Relaxed structures: I4/mmm Ca4As2O(001) on I-42d AgInTe2(001)

2 cells of Ca4As2O(001) on 1 of AgInTe2(001), with [110] along [100]; the film is strained by +1.4% and +1.4% in the plane and −0.5% along its normal. The learned potential PET-MAD placed the film on the substrate, for up to three pairs of terminations. DFT then relaxed up to 6 Å on each side of the interface, with the rest of the substrate held and the rest of the film rigid, and the same atoms of each slab alone.

The interface (7 Ag, 12 As, 24 Ca, 7 In, 6 O and 14 Te atoms), relaxed in r2SCAN+rVV10:
70
Lattice="6.4964 0 0 0 6.4964 0 0 0 57.6" pbc="T T F"
Te 4.595 5.431 7.056
Ag 4.149 3.596 8.92
In 5.988 6.089 9.217
Te 1.646 4.731 10.361
Te 4.761 1.645 10.679
In 0.046 3.262 12.149
Ag 3.062 6.338 12.118
Te 1.624 1.596 13.713
Te 4.872 4.9 13.713
Ag 0 0 15.3
In 3.248 3.248 15.3
Te 4.9 1.624 16.886
Te 1.596 4.872 16.886
In 3.248 0 18.472
Ag 0 3.248 18.472
Te 1.624 1.652 20.059
Te 4.872 4.845 20.059
In 0 0 21.645
Ag 3.248 3.248 21.645
Te 4.845 1.624 23.231
Te 1.652 4.872 23.231
Ag 3.218 0.051 24.811
In 6.487 3.306 24.826
Te 4.45 4.472 26.348
Te 1.669 1.699 26.415
Ag 6.032 0.108 27.209
In 4.267 1.972 27.984
Te 1.384 4.961 28.658
Ca 0.939 1.938 29.637
Ca 4.446 5.351 29.64
As 3.972 2.454 30.665
As 0.668 5.747 31.031
Ca 2.362 4.055 32.841
Ca 2.395 0.819 32.884
Ca 5.583 0.831 32.867
Ca 5.6 4.024 32.896
O 0.745 2.42 33.05
O 3.996 5.671 33.06
As 3.99 2.427 34.899
As 0.741 5.675 34.899
Ca 0.74 2.428 35.429
Ca 3.989 5.676 35.429
Ca 3.989 2.428 37.841
Ca 0.741 5.676 37.841
As 0.739 2.427 38.372
As 3.987 5.675 38.372
Ca 2.365 0.803 40.457
Ca 5.612 0.803 40.457
O 3.989 2.429 40.455
Ca 2.364 4.051 40.457
Ca 5.613 4.052 40.457
O 0.74 5.677 40.455
As 0.741 2.427 42.542
As 3.99 5.675 42.542
Ca 3.989 2.428 43.072
Ca 0.74 5.676 43.072
Ca 0.741 2.428 45.484
Ca 3.989 5.676 45.484
As 3.987 2.427 46.014
As 0.739 5.675 46.014
Ca 2.362 0.801 48.092
Ca 5.612 0.801 48.094
O 0.74 2.427 48.138
Ca 2.364 4.049 48.094
Ca 5.61 4.049 48.092
O 3.988 5.675 48.138
As 3.987 2.421 50.186
As 0.739 5.669 50.186
Ca 0.743 2.435 50.583
Ca 3.991 5.683 50.583

The strained slab of I4/mmm Ca4As2O(001) alone (12 As, 24 Ca and 6 O atoms), relaxed in r2SCAN+rVV10:
42
Lattice="6.4964 0 0 0 6.4964 0 0 0 33.6" pbc="T T F"
Ca 0.759 2.428 6.668
Ca 4.005 5.673 6.668
As 4.003 2.411 7.067
As 0.755 5.661 7.066
O 0.755 2.418 9.105
O 4.005 5.665 9.103
Ca 2.376 0.79 9.158
Ca 5.628 0.796 9.157
Ca 2.382 4.039 9.16
Ca 5.628 4.044 9.159
As 4.004 2.419 11.248
As 0.756 5.667 11.248
Ca 0.755 2.419 11.779
Ca 4.003 5.668 11.779
Ca 4.003 2.42 14.191
Ca 0.755 5.668 14.191
As 0.753 2.419 14.721
As 4.001 5.667 14.721
Ca 2.379 0.795 16.806
Ca 5.627 0.795 16.806
O 4.003 2.42 16.804
Ca 2.378 4.043 16.806
Ca 5.627 4.044 16.806
O 0.755 5.669 16.804
As 0.756 2.419 18.891
As 4.004 5.667 18.891
Ca 4.003 2.419 19.421
Ca 0.755 5.668 19.421
Ca 0.755 2.42 21.833
Ca 4.003 5.668 21.833
As 4.001 2.419 22.364
As 0.753 5.667 22.364
Ca 2.376 0.793 24.441
Ca 5.627 0.793 24.443
Ca 2.378 4.041 24.443
Ca 5.624 4.041 24.441
O 0.754 2.419 24.488
O 4.002 5.667 24.488
As 4.001 2.413 26.536
As 0.753 5.661 26.536
Ca 0.757 2.427 26.932
Ca 4.006 5.675 26.932
